Pd2PtAuZn (Cmcm)

This crystal was built from Pd2Au2Zn (I4/mmm; itself a constructed crystal) by replacing 50% of the Au by Ag in an ordered pattern, then replacing Ag by Pt.

Method
Structure relaxed by r2SCAN in our DFT code. Relaxed separately: the hybrid HSE06 (our DFT code), PBEsol (our DFT code) and the machine-learned potential PET-OMat-S.

Computing times, on virtual CPUs of a shared AMD EPYC server
Method | k-points | One run
r2SCAN (our DFT code) | 8×7×7 | 2.1 min on 1 CPU
PBEsol (our DFT code) | 8×7×7 | 74 s on 1 CPU
TASK (VASP) | 8×7×7 | not given
r2SCAN+SOC (our DFT code) | 8×7×7 | 3 min on 4 CPUs
HSE06 (our DFT code) | 8×7×7 | 1.8 min on 12 CPUs
HSE12s (our DFT code) | 8×7×7 | 1.7 min on 12 CPUs
PET-OMat-S | n/a | under 1 s on 1 CPU
One run is the wall time to compute the 10-atom cell from scratch, at fixed geometry with those k-points, plus any analysis of its bands, orbitals and charges, which differs between methods.

HSE06 tends to make a metal's bands too wide and its moments too large, so a GGA is often nearer to measurement. The density of states is a broadened average over interpolated bands, and can be 20% or more from the value at the Fermi level itself.

Properties
Formation energy (eV/atom): r2SCAN gives −0.272, HSE06 gives −0.343, PBEsol gives −0.251, PET-OMat-S gives −0.259
Volume per atom (Å³): r2SCAN gives 15.06, HSE06 gives 15.14, PBEsol gives 14.74, PET-OMat-S gives 15.49
Bulk modulus (GPa): PBEsol gives 199, PET-OMat-S gives 160
Density of states at E_F (states/eV per atom): r2SCAN gives 0.55, HSE06 gives 0.37, PBEsol gives 0.65
Shear modulus (GPa): PBEsol gives 55, PET-OMat-S gives 44
Debye temperature from elasticity (K): PBEsol gives 261, PET-OMat-S gives 237
Highest phonon at Γ (cm⁻¹): PBEsol gives 228, PET-OMat-S gives 212

It has no band gap in r2SCAN, and the states at the Fermi level are mainly Pt d and Pd d. It has none in HSE06 or HSE12s either.

Stability
At 0 K, PBEsol finds no imaginary vibration at the zone centre.

Structure
The crystal is orthorhombic, Cmcm (No. 63), with a = 4.055 Å, b = 18.338 Å, c = 4.052 Å. Its sites are Zn 4c (0, 0.2498, 3/4); Pd 4c (0, 0.3380, 1/4), 4c (0, 0.1620, 1/4); Pt 4c (0, 0.5533, 1/4); Au 4c (0, 0.0553, 3/4).